Relaxed structures: amorphous Si0.6Y0.4O1.31N0.33 on 4H-SiC

The learned potential PET-MAD made the insulator by melting and quenching. DFT then relaxed each cell, the stacks only partly.

A periodic stack with two interfaces, and hydrogen caps where the channel is cut (C120H24N16O60Si144Y16), relaxed in r2SCAN:
380
Lattice="9.2284 5.328 0 -9.2284 5.328 0 0 0 44.6169" pbc="T T T"
Si -4.59 2.649 0.043
Si 4.595 2.662 0.028
Si -6.122 5.287 0.035
Si -0.02 5.295 0.036
Si 1.551 7.961 0.029
Si 3.059 5.317 0.056
C -0.001 1.755 0.628
C -4.595 4.426 0.645
C -1.545 4.421 0.646
C 1.529 4.423 0.618
C -6.178 7.076 0.565
C -3.082 7.109 0.603
C 0.008 7.082 0.6
C 6.143 7.065 0.622
C 1.551 9.744 0.601
C -1.537 9.751 0.566
C 4.587 4.419 0.681
C 3.09 7.093 0.661
Si 0.001 1.773 2.499
Si 3.066 1.771 2.497
Si -4.608 4.437 2.526
Si -1.54 4.437 2.514
Si 1.535 4.432 2.514
Si 4.612 4.437 2.535
Si -3.075 7.107 2.496
Si -0.001 7.099 2.504
Si 3.082 7.101 2.536
Si 6.153 7.095 2.512
Si -1.539 9.765 2.479
Si 1.54 9.765 2.508
C -1.538 0.888 3.142
C 1.538 0.888 3.142
C -6.152 3.552 3.142
C -3.076 3.552 3.142
C 0 3.552 3.142
C 3.076 3.552 3.142
C 6.152 3.552 3.142
C -4.614 6.216 3.142
C -1.538 6.216 3.142
C 1.538 6.216 3.142
C 4.614 6.216 3.142
C 0 8.88 3.142
Si -1.538 0.888 5.036
Si 1.538 0.888 5.036
Si -6.152 3.552 5.036
Si -3.076 3.552 5.036
Si 0 3.552 5.036
Si 3.076 3.552 5.036
Si 6.152 3.552 5.036
Si -4.614 6.216 5.036
Si -1.538 6.216 5.036
Si 1.538 6.216 5.036
Si 4.614 6.216 5.036
Si 0 8.88 5.036
C -3.076 1.776 5.666
C 0 1.776 5.666
C 3.076 1.776 5.666
C -7.69 4.44 5.666
C -4.614 4.44 5.666
C -1.538 4.44 5.666
C 1.538 4.44 5.666
C 4.614 4.44 5.666
C 7.69 4.44 5.666
C -3.076 7.104 5.666
C 0 7.104 5.666
C 3.076 7.104 5.666
Si -3.076 1.776 7.554
Si 0 1.776 7.554
Si 3.076 1.776 7.554
Si -7.69 4.44 7.554
Si -4.614 4.44 7.554
Si -1.538 4.44 7.554
Si 1.538 4.44 7.554
Si 4.614 4.44 7.554
Si 7.69 4.44 7.554
Si -3.076 7.104 7.554
Si 0 7.104 7.554
Si 3.076 7.104 7.554
C 0 0 8.178
C -4.614 2.664 8.178
C -1.538 2.664 8.178
C 1.538 2.664 8.178
C 4.614 2.664 8.178
C -6.152 5.328 8.178
C -3.076 5.328 8.178
C 0 5.328 8.178
C 3.076 5.328 8.178
C 6.152 5.328 8.178
C -1.538 7.992 8.178
C 1.538 7.992 8.178
Si 0 0 10.071
Si -4.614 2.664 10.071
Si -1.538 2.664 10.071
Si 1.538 2.664 10.071
Si 4.614 2.664 10.071
Si -6.152 5.328 10.071
Si -3.076 5.328 10.071
Si 0 5.328 10.071
Si 3.076 5.328 10.071
Si 6.152 5.328 10.071
Si -1.538 7.992 10.071
Si 1.538 7.992 10.071
C -3.076 1.776 10.702
C 0 1.776 10.702
C 3.076 1.776 10.702
C -7.69 4.44 10.702
C -4.614 4.44 10.702
C -1.538 4.44 10.702
C 1.538 4.44 10.702
C 4.614 4.44 10.702
C 7.69 4.44 10.702
C -3.076 7.104 10.702
C 0 7.104 10.702
C 3.076 7.104 10.702
H -3.076 1.776 11.772
H 0 1.776 11.772
H 3.076 1.776 11.772
H -7.69 4.44 11.772
H -4.614 4.44 11.772
H -1.538 4.44 11.772
H 1.538 4.44 11.772
H 4.614 4.44 11.772
H 7.69 4.44 11.772
H -3.076 7.104 11.772
H 0 7.104 11.772
H 3.076 7.104 11.772
H -3.076 1.776 15.632
H 0 1.776 15.632
H 3.076 1.776 15.632
H -7.69 4.44 15.632
H -4.614 4.44 15.632
H -1.538 4.44 15.632
H 1.538 4.44 15.632
H 4.614 4.44 15.632
H 7.69 4.44 15.632
H -3.076 7.104 15.632
H 0 7.104 15.632
H 3.076 7.104 15.632
C -3.076 1.776 16.702
C 0 1.776 16.702
C 3.076 1.776 16.702
C -7.69 4.44 16.702
C -4.614 4.44 16.702
C -1.538 4.44 16.702
C 1.538 4.44 16.702
C 4.614 4.44 16.702
C 7.69 4.44 16.702
C -3.076 7.104 16.702
C 0 7.104 16.702
C 3.076 7.104 16.702
Si 0 0 17.333
Si -4.614 2.664 17.333
Si -1.538 2.664 17.333
Si 1.538 2.664 17.333
Si 4.614 2.664 17.333
Si -6.152 5.328 17.333
Si -3.076 5.328 17.333
Si 0 5.328 17.333
Si 3.076 5.328 17.333
Si 6.152 5.328 17.333
Si -1.538 7.992 17.333
Si 1.538 7.992 17.333
C 0 0 19.227
C -4.614 2.664 19.227
C -1.538 2.664 19.227
C 1.538 2.664 19.227
C 4.614 2.664 19.227
C -6.152 5.328 19.227
C -3.076 5.328 19.227
C 0 5.328 19.227
C 3.076 5.328 19.227
C 6.152 5.328 19.227
C -1.538 7.992 19.227
C 1.538 7.992 19.227
Si -3.076 1.776 19.85
Si 0 1.776 19.85
Si 3.076 1.776 19.85
Si -7.69 4.44 19.85
Si -4.614 4.44 19.85
Si -1.538 4.44 19.85
Si 1.538 4.44 19.85
Si 4.614 4.44 19.85
Si 7.69 4.44 19.85
Si -3.076 7.104 19.85
Si 0 7.104 19.85
Si 3.076 7.104 19.85
C -3.076 1.776 21.738
C 0 1.776 21.738
C 3.076 1.776 21.738
C -7.69 4.44 21.738
C -4.614 4.44 21.738
C -1.538 4.44 21.738
C 1.538 4.44 21.738
C 4.614 4.44 21.738
C 7.69 4.44 21.738
C -3.076 7.104 21.738
C 0 7.104 21.738
C 3.076 7.104 21.738
Si -1.538 0.888 22.369
Si 1.538 0.888 22.369
Si -6.152 3.552 22.369
Si -3.076 3.552 22.369
Si 0 3.552 22.369
Si 3.076 3.552 22.369
Si 6.152 3.552 22.369
Si -4.614 6.216 22.369
Si -1.538 6.216 22.369
Si 1.538 6.216 22.369
Si 4.614 6.216 22.369
Si 0 8.88 22.369
C -1.538 0.888 24.262
C 1.538 0.888 24.262
C -6.152 3.552 24.262
C -3.076 3.552 24.262
C 0 3.552 24.262
C 3.076 3.552 24.262
C 6.152 3.552 24.262
C -4.614 6.216 24.262
C -1.538 6.216 24.262
C 1.538 6.216 24.262
C 4.614 6.216 24.262
C 0 8.88 24.262
Si -4.613 4.442 24.846
Si 0.008 1.78 24.881
Si 3.079 1.786 24.913
Si -1.539 4.448 24.871
Si 1.536 4.435 24.917
Si 4.612 4.443 24.926
Si -7.701 4.451 24.892
Si -3.083 7.111 24.911
Si 0.001 7.101 24.9
Si 3.077 7.097 24.902
Si 6.145 7.106 24.861
Si -1.535 9.766 24.897
C -3.091 1.801 26.721
C -4.617 4.454 26.7
C 0.009 1.802 26.756
C 3.085 1.802 26.839
C 1.527 4.429 26.806
C 7.691 4.447 26.79
C -7.71 4.483 26.822
C -1.553 4.475 26.752
C -3.096 7.129 26.824
C 0.004 7.109 26.782
C 3.076 7.115 26.803
C 4.609 4.47 26.857
Si -1.545 2.704 27.28
Si -6.126 5.338 27.318
Si -3.094 5.339 27.333
Si -0.043 0.054 27.407
Si -4.611 2.689 27.35
Si -0.006 5.328 27.428
Si 6.163 5.368 27.375
Si 1.53 8.004 27.368
Si 1.531 2.668 27.502
Si 4.613 2.709 27.517
Si 3.034 5.339 27.503
Si -1.529 7.994 27.465
O -1.553 2.6 28.91
O -4.548 2.94 28.986
O -5.922 5.216 29.007
O -3.251 5.218 29.02
O -0.102 5.242 29.043
O 6.386 5.587 28.996
O 1.55 8.135 28.98
O -0.214 0.312 29.12
O 2.871 5.305 29.1
O -1.537 7.916 29.057
O 1.553 2.557 29.156
O 4.537 2.781 29.17
Si -1.626 1.131 29.59
Si -4.565 4.411 29.669
Y 1.481 4.545 30.512
Y -1.616 6.294 30.475
Y -7.375 6.025 30.566
Si 1.524 7.969 30.553
Si 4.852 2.96 30.769
O -1.772 1.515 31.134
O 2.994 7.565 31.123
O 5.355 4.461 31.178
O -4.725 4.585 31.214
O 0.521 6.841 31.153
O -3.404 7.165 31.292
O 1.047 9.345 31.284
O 3.436 2.727 31.685
N -1.123 4.316 31.848
O 0.52 2.071 31.975
Si -1.116 2.657 32.133
O 2.546 5.243 32.31
Si 3.21 6.676 32.473
Si 5.472 5.033 32.702
O -6.831 5.846 32.733
O 4.826 6.553 32.785
O -1.462 6.785 32.998
O 7.088 4.992 33.145
Y 0.34 8.112 33.173
Si -1.233 5.183 33.33
Si 1.277 1.48 33.357
Si 3.677 2.84 33.445
Y -4.784 4.91 33.418
N -1.525 2.3 33.714
O 2.507 7.581 33.687
N 4.808 4.01 33.828
O 0.314 5.281 33.961
O 0.289 0.387 34.117
N 1.977 2.865 34.11
Si 7.853 6.031 34.142
N -4.839 6.863 34.275
O -2.441 4.808 34.377
Y -2.792 7.838 34.61
Si 1.246 4.261 34.815
O -0.725 8.606 34.931
O -5.443 4.427 35.465
O 2.358 5.081 35.707
O 7.49 5.98 35.703
Y -2.131 2.89 35.901
O 0.125 3.816 35.943
Y 3.086 7.75 35.885
Y -5.491 6.451 36.414
Y -0.033 9.928 36.495
O 5.252 7.479 36.748
O -3.194 7.098 36.778
O 1.411 8.389 37.005
O -7.728 6.181 37.107
Si 2.83 4.81 37.307
O 3.858 3.593 37.492
Si -0.115 4.343 37.504
O -0.979 5.739 37.472
N 3.231 6.3 37.911
Si -2.46 6.266 37.974
N -0.969 3.045 38.079
O 1.384 4.552 38.133
O 7.797 4.549 38.172
Si 4.692 7.07 38.234
O -3.34 4.902 38.255
O -5.214 3.199 38.729
Si -7.416 6.027 38.705
N -5.761 5.904 38.827
Y 5.703 3.878 39.074
Y 1.693 7.858 39.123
Si -4.697 4.694 39.156
O 5.65 6.325 39.27
O -2.482 7.125 39.347
O 1.336 2.091 39.538
Si -0.285 2.653 39.54
Si 8.415 4.96 39.632
N 0.913 10.121 39.588
O -0.942 1.249 40.128
O 0.45 6.534 40.255
O 7.296 4.359 40.61
N -0.283 3.854 40.71
O -4.417 4.487 40.739
Y 1.848 4.923 40.722
O 4.218 4.205 40.751
O 3.008 7 40.79
Y -1.452 6.402 41.4
Y 6.46 6.684 41.476
Y -7.641 6.106 41.698
Si -0.21 3.466 42.353
Si 4.496 4.38 42.352
Si -4.46 4.453 42.358
Si 3.121 7.137 42.375
N 1.319 2.767 42.781
N -1.546 2.614 42.906
N -4.706 2.755 42.853
O -5.93 5.196 42.914
N 5.86 5.198 42.902
N -3.135 5.287 42.881
N 3.146 5.445 42.896
O -1.456 7.793 42.943
O 4.41 2.881 43.011
O -0.091 5.083 42.969
O -9.039 5.309 42.956
O 1.773 7.831 43.003
Si 1.499 2.66 44.529
Si -1.533 7.967 44.535
Si -1.561 2.62 44.611
Si -3.051 5.334 44.581
Si 6.116 5.279 44.585
Si 0.005 10.643 44.571

A periodic stack with two interfaces, and hydrogen caps where the channel is cut (C120H24N16O60Si144Y16), relaxed in r2SCAN:
380
Lattice="9.2284 5.328 0 -9.2284 5.328 0 0 0 45.6306" pbc="T T T"
Si -3.126 5.348 -0.002
Si 3.021 5.332 -0.003
Si 6.134 5.353 0.04
Si 1.537 7.976 -0.002
Si -1.561 2.671 0.051
Si -6.17 5.332 0.138
Si -0.03 5.357 0.083
Si 4.58 7.995 0.109
C 4.59 4.437 0.529
C 7.676 4.442 0.543
C -0.011 1.785 0.566
C 3.036 1.809 0.596
C -1.578 4.457 0.603
C -3.094 7.117 0.592
C -0.017 7.12 0.638
C 1.522 9.765 0.63
C -4.624 4.441 0.684
C 1.506 4.458 0.678
C 3.064 7.089 0.65
C 6.135 7.108 0.693
Si 0.004 1.772 2.484
Si 3.066 1.788 2.498
Si -4.612 4.439 2.549
Si -1.547 4.446 2.517
Si 1.534 4.441 2.534
Si 4.611 4.432 2.482
Si -3.079 7.109 2.486
Si -0.004 7.109 2.515
Si 3.072 7.098 2.528
Si -1.538 9.765 2.474
Si 1.53 9.767 2.51
Si 6.151 7.1 2.551
C -1.538 0.888 3.142
C 1.538 0.888 3.142
C -6.152 3.552 3.142
C -3.076 3.552 3.142
C 0 3.552 3.142
C 3.076 3.552 3.142
C 6.152 3.552 3.142
C -4.614 6.216 3.142
C -1.538 6.216 3.142
C 1.538 6.216 3.142
C 4.614 6.216 3.142
C 0 8.88 3.142
Si -1.538 0.888 5.036
Si 1.538 0.888 5.036
Si -6.152 3.552 5.036
Si -3.076 3.552 5.036
Si 0 3.552 5.036
Si 3.076 3.552 5.036
Si 6.152 3.552 5.036
Si -4.614 6.216 5.036
Si -1.538 6.216 5.036
Si 1.538 6.216 5.036
Si 4.614 6.216 5.036
Si 0 8.88 5.036
C -3.076 1.776 5.666
C 0 1.776 5.666
C 3.076 1.776 5.666
C -7.69 4.44 5.666
C -4.614 4.44 5.666
C -1.538 4.44 5.666
C 1.538 4.44 5.666
C 4.614 4.44 5.666
C 7.69 4.44 5.666
C -3.076 7.104 5.666
C 0 7.104 5.666
C 3.076 7.104 5.666
Si -3.076 1.776 7.554
Si 0 1.776 7.554
Si 3.076 1.776 7.554
Si -7.69 4.44 7.554
Si -4.614 4.44 7.554
Si -1.538 4.44 7.554
Si 1.538 4.44 7.554
Si 4.614 4.44 7.554
Si 7.69 4.44 7.554
Si -3.076 7.104 7.554
Si 0 7.104 7.554
Si 3.076 7.104 7.554
C 0 0 8.178
C -4.614 2.664 8.178
C -1.538 2.664 8.178
C 1.538 2.664 8.178
C 4.614 2.664 8.178
C -6.152 5.328 8.178
C -3.076 5.328 8.178
C 0 5.328 8.178
C 3.076 5.328 8.178
C 6.152 5.328 8.178
C -1.538 7.992 8.178
C 1.538 7.992 8.178
Si 0 0 10.071
Si -4.614 2.664 10.071
Si -1.538 2.664 10.071
Si 1.538 2.664 10.071
Si 4.614 2.664 10.071
Si -6.152 5.328 10.071
Si -3.076 5.328 10.071
Si 0 5.328 10.071
Si 3.076 5.328 10.071
Si 6.152 5.328 10.071
Si -1.538 7.992 10.071
Si 1.538 7.992 10.071
C -3.076 1.776 10.702
C 0 1.776 10.702
C 3.076 1.776 10.702
C -7.69 4.44 10.702
C -4.614 4.44 10.702
C -1.538 4.44 10.702
C 1.538 4.44 10.702
C 4.614 4.44 10.702
C 7.69 4.44 10.702
C -3.076 7.104 10.702
C 0 7.104 10.702
C 3.076 7.104 10.702
H -3.076 1.776 11.772
H 0 1.776 11.772
H 3.076 1.776 11.772
H -7.69 4.44 11.772
H -4.614 4.44 11.772
H -1.538 4.44 11.772
H 1.538 4.44 11.772
H 4.614 4.44 11.772
H 7.69 4.44 11.772
H -3.076 7.104 11.772
H 0 7.104 11.772
H 3.076 7.104 11.772
H -3.076 1.776 15.632
H 0 1.776 15.632
H 3.076 1.776 15.632
H -7.69 4.44 15.632
H -4.614 4.44 15.632
H -1.538 4.44 15.632
H 1.538 4.44 15.632
H 4.614 4.44 15.632
H 7.69 4.44 15.632
H -3.076 7.104 15.632
H 0 7.104 15.632
H 3.076 7.104 15.632
C -3.076 1.776 16.702
C 0 1.776 16.702
C 3.076 1.776 16.702
C -7.69 4.44 16.702
C -4.614 4.44 16.702
C -1.538 4.44 16.702
C 1.538 4.44 16.702
C 4.614 4.44 16.702
C 7.69 4.44 16.702
C -3.076 7.104 16.702
C 0 7.104 16.702
C 3.076 7.104 16.702
Si 0 0 17.333
Si -4.614 2.664 17.333
Si -1.538 2.664 17.333
Si 1.538 2.664 17.333
Si 4.614 2.664 17.333
Si -6.152 5.328 17.333
Si -3.076 5.328 17.333
Si 0 5.328 17.333
Si 3.076 5.328 17.333
Si 6.152 5.328 17.333
Si -1.538 7.992 17.333
Si 1.538 7.992 17.333
C 0 0 19.227
C -4.614 2.664 19.227
C -1.538 2.664 19.227
C 1.538 2.664 19.227
C 4.614 2.664 19.227
C -6.152 5.328 19.227
C -3.076 5.328 19.227
C 0 5.328 19.227
C 3.076 5.328 19.227
C 6.152 5.328 19.227
C -1.538 7.992 19.227
C 1.538 7.992 19.227
Si -3.076 1.776 19.85
Si 0 1.776 19.85
Si 3.076 1.776 19.85
Si -7.69 4.44 19.85
Si -4.614 4.44 19.85
Si -1.538 4.44 19.85
Si 1.538 4.44 19.85
Si 4.614 4.44 19.85
Si 7.69 4.44 19.85
Si -3.076 7.104 19.85
Si 0 7.104 19.85
Si 3.076 7.104 19.85
C -3.076 1.776 21.738
C 0 1.776 21.738
C 3.076 1.776 21.738
C -7.69 4.44 21.738
C -4.614 4.44 21.738
C -1.538 4.44 21.738
C 1.538 4.44 21.738
C 4.614 4.44 21.738
C 7.69 4.44 21.738
C -3.076 7.104 21.738
C 0 7.104 21.738
C 3.076 7.104 21.738
Si -1.538 0.888 22.369
Si 1.538 0.888 22.369
Si -6.152 3.552 22.369
Si -3.076 3.552 22.369
Si 0 3.552 22.369
Si 3.076 3.552 22.369
Si 6.152 3.552 22.369
Si -4.614 6.216 22.369
Si -1.538 6.216 22.369
Si 1.538 6.216 22.369
Si 4.614 6.216 22.369
Si 0 8.88 22.369
C -1.538 0.888 24.262
C 1.538 0.888 24.262
C -6.152 3.552 24.262
C -3.076 3.552 24.262
C 0 3.552 24.262
C 3.076 3.552 24.262
C 6.152 3.552 24.262
C -4.614 6.216 24.262
C -1.538 6.216 24.262
C 1.538 6.216 24.262
C 4.614 6.216 24.262
C 0 8.88 24.262
Si -3.076 1.781 24.926
Si 0.003 1.772 24.875
Si 3.066 1.773 24.871
Si -7.678 4.438 24.881
Si -4.61 4.434 24.867
Si -1.528 4.429 24.907
Si 1.546 4.447 24.934
Si 4.624 4.445 24.891
Si -3.085 7.102 24.857
Si -0.004 7.095 24.898
Si 3.08 7.1 24.944
Si -1.523 9.766 24.87
C 0.02 1.766 26.738
C 3.051 1.776 26.74
C -4.579 4.436 26.708
C -3.102 7.096 26.721
C -1.471 9.755 26.741
C -7.628 4.431 26.761
C -1.502 4.413 26.817
C 4.676 4.446 26.781
C -0.018 7.085 26.793
C -3.064 1.779 26.856
C 1.579 4.457 26.887
C 3.087 7.095 26.918
Si 4.576 2.655 27.33
Si -3.052 5.322 27.3
Si -1.579 7.974 27.318
Si -1.493 2.623 27.449
Si 1.532 2.656 27.397
Si -9.143 5.323 27.364
Si -6.076 5.341 27.366
Si 6.251 5.318 27.384
Si 1.498 8.004 27.403
Si -4.591 2.728 27.538
Si -0.004 5.332 27.529
Si 3.174 5.3 27.505
O 4.305 2.707 28.934
O -3.133 5.358 28.949
O -1.877 7.989 28.95
O 6.539 5.209 29.006
O -5.786 5.436 28.975
O 1.235 8.143 29.026
O -1.237 2.417 29.083
O 1.322 2.624 29.071
N -8.928 5.42 29.1
N -4.604 3.032 29.215
O 3.441 5.166 29.204
O -0.099 5.359 29.155
Si 0.091 1.673 29.742
Si -4.509 4.665 29.701
Si -2.223 9.282 29.952
Si 4.122 3.791 30.125
Si 0.78 9.366 30.075
Y 0.98 4.408 30.83
Y 3.294 7.347 30.788
N 5.653 3.667 30.894
Y -2.198 6.249 30.946
N -0.774 9.113 30.892
N 2.128 9.369 31.043
O -4.048 5.136 31.178
O 0.189 1.903 31.34
O 3.063 3.706 31.313
O 1.653 6.252 31.61
N -0.759 5.057 32.277
O 4.689 6.36 32.295
Si -1.011 9.107 32.615
Si -7.1 4.169 32.697
Y 5.239 4.287 32.999
O 7.418 5.15 33.023
O -1.981 7.842 33.054
O -6.744 5.719 33.153
N 3.031 8.216 33.322
N 0.525 9.263 33.323
Y 0.046 1.028 33.459
Y 1.124 6.934 33.578
Si 4.088 6.989 33.67
Si -0.944 4.518 33.791
O -1.468 2.99 34.089
N 4.107 2.656 34.244
O 3.25 5.712 34.334
Si -6.109 6.6 34.388
O 5.31 7.35 34.663
O 0.516 4.627 34.829
O 1.672 1.934 34.899
O -1.602 5.596 34.912
Si -2.485 2.385 35.288
O -5.197 5.642 35.345
Y -3.251 7.168 35.327
Y 2.692 3.869 35.433
O 6.15 4.06 35.469
O -1.618 1.024 35.568
Si -0.224 5.674 35.944
N 0.648 7.077 35.936
O -0.436 9.595 36.211
Si 7.277 4.888 36.263
O -2.694 3.313 36.523
Y -4.669 4.231 37.004
Si 0.025 8.237 37.02
O -3.22 5.906 37.279
O -1.561 7.619 37.291
O -0.675 5.133 37.386
O 3.044 2.886 37.578
O 6.895 5.149 37.834
O 3.901 7.711 37.782
Si -1.825 6.109 38.051
O 0.509 2.536 38.32
N 0.469 8.649 38.578
Si 1.828 3.245 38.749
N -5.392 5.62 38.822
Si -5.333 7.279 38.78
Y -1.03 1.228 38.925
O 1.764 4.819 39.06
O -4.062 8.139 39.204
Y 4.551 6.854 39.43
O -2.569 2.579 39.533
Y -1.901 8.679 39.497
O -1.612 6.386 39.597
O 2.711 2.492 39.921
Si 1.229 8.379 40.017
O 2.252 7.072 40.171
Si -5.48 5.001 40.382
O 7.848 5.243 40.538
O -4.548 3.62 40.554
O -7.011 4.299 40.559
Si 2.153 5.447 40.558
O 3.749 5.108 40.749
Si -2.943 3.325 40.929
O 0.171 8.276 41.288
O -2.661 8.196 41.519
Y 4.412 3.047 41.555
O -2.108 4.469 41.561
N -5.145 5.994 41.705
N 1.1 5.022 41.752
O -3.158 1.977 41.894
Y -1.135 6.335 42.078
Y 7.657 4.468 42.613
Y 1.742 9.602 42.826
Si 1.384 4.626 43.342
Si -4.725 6.114 43.33
Si -3.161 1.934 43.495
N -4.718 7.751 43.786
N 0.106 10.592 43.794
O 1.398 3.068 43.936
O -1.466 7.885 43.912
O -1.812 2.627 44.047
O 2.778 5.25 43.99
O 0.033 5.322 44.048
O -3.349 5.394 43.964
O 6.125 5.644 43.951
O 1.652 7.925 44.03
O -5.975 5.295 44.111
O 4.718 7.921 44.081
Si -9.214 5.328 45.474
Si -4.64 7.973 45.487
Si -1.538 7.967 45.54
Si 1.493 2.723 45.576
